Relaxed structures: Ta7Cu6

Biaxial strain was applied to Ta7Cu6 in the (0001) plane. Positive strain is tensile. The atoms and the rest of the lattice relaxed, so that the only stress is the imposed one.

Ta7Cu6 (R-3m), relaxed in PBEsol (GPAW):
{"group": "R-3m", "cell": {"a": 4.932, "c": 27.272}, "sites": [["Cu", "18h", 0.005, 0.5025, 0.4114], ["Ta", "3a", 0, 0, 0], ["Ta", "6c", 0, 0, 0.1631], ["Ta", "6c", 0, 0, 0.3483], ["Ta", "6c", 0, 0, 0.4535]]}

Ta7Cu6 (R-3m), +0.5% biaxial strain in the (0001) plane, relaxed in r2SCAN (VASP):
{"group": "R-3m", "cell": {"a": 4.986, "c": 27.244}, "sites": [["Cu", "18h", 0.0058, 0.5029, 0.4112], ["Ta", "3a", 0, 0, 0], ["Ta", "6c", 0, 0, 0.1625], ["Ta", "6c", 0, 0, 0.3485], ["Ta", "6c", 0, 0, 0.4534]]}

Ta7Cu6 (R-3m), +0.5% biaxial strain in the (0001) plane, relaxed in PBEsol (GPAW):
{"group": "R-3m", "cell": {"a": 4.957, "c": 27.168}, "sites": [["Cu", "18h", 0.0053, 0.5027, 0.4114], ["Ta", "3a", 0, 0, 0], ["Ta", "6c", 0, 0, 0.163], ["Ta", "6c", 0, 0, 0.3483], ["Ta", "6c", 0, 0, 0.4534]]}

Ta7Cu6 (R-3m), +1% biaxial strain in the (0001) plane, relaxed in r2SCAN (VASP):
{"group": "R-3m", "cell": {"a": 5.01, "c": 27.144}, "sites": [["Cu", "18h", 0.0061, 0.503, 0.4112], ["Ta", "3a", 0, 0, 0], ["Ta", "6c", 0, 0, 0.1624], ["Ta", "6c", 0, 0, 0.3484], ["Ta", "6c", 0, 0, 0.4533]]}

Ta7Cu6 (R-3m), +1% biaxial strain in the (0001) plane, relaxed in PBEsol (GPAW):
{"group": "R-3m", "cell": {"a": 4.981, "c": 27.068}, "sites": [["Cu", "18h", 0.0056, 0.5028, 0.4114], ["Ta", "3a", 0, 0, 0], ["Ta", "6c", 0, 0, 0.1629], ["Ta", "6c", 0, 0, 0.3482], ["Ta", "6c", 0, 0, 0.4533]]}

Ta7Cu6 (R-3m), +1.5% biaxial strain in the (0001) plane, relaxed in r2SCAN (VASP):
{"group": "R-3m", "cell": {"a": 5.035, "c": 27.047}, "sites": [["Cu", "18h", 0.0064, 0.5032, 0.4113], ["Ta", "3a", 0, 0, 0], ["Ta", "6c", 0, 0, 0.1624], ["Ta", "6c", 0, 0, 0.3483], ["Ta", "6c", 0, 0, 0.4531]]}

Ta7Cu6 (R-3m), +1.5% biaxial strain in the (0001) plane, relaxed in PBEsol (GPAW):
{"group": "R-3m", "cell": {"a": 5.006, "c": 26.971}, "sites": [["Cu", "18h", 0.006, 0.503, 0.4115], ["Ta", "3a", 0, 0, 0], ["Ta", "6c", 0, 0, 0.1628], ["Ta", "6c", 0, 0, 0.3481], ["Ta", "6c", 0, 0, 0.4532]]}

Ta7Cu6 (R-3m), +1.5% biaxial strain in the (0001) plane, other dimensions held, relaxed in r2SCAN (VASP):
{"group": "R-3m", "cell": {"a": 5.035, "c": 27.347}, "sites": [["Cu", "18h", 0.0058, 0.5029, 0.4112], ["Ta", "3a", 0, 0, 0], ["Ta", "6c", 0, 0, 0.1623], ["Ta", "6c", 0, 0, 0.3485], ["Ta", "6c", 0, 0, 0.4533]]}

Ta7Cu6 (R-3m), +1.5% biaxial strain in the (0001) plane, other dimensions held, relaxed in PBEsol (GPAW):
{"group": "R-3m", "cell": {"a": 5.006, "c": 27.274}, "sites": [["Cu", "18h", 0.0054, 0.5027, 0.4114], ["Ta", "3a", 0, 0, 0], ["Ta", "6c", 0, 0, 0.1627], ["Ta", "6c", 0, 0, 0.3483], ["Ta", "6c", 0, 0, 0.4534]]}
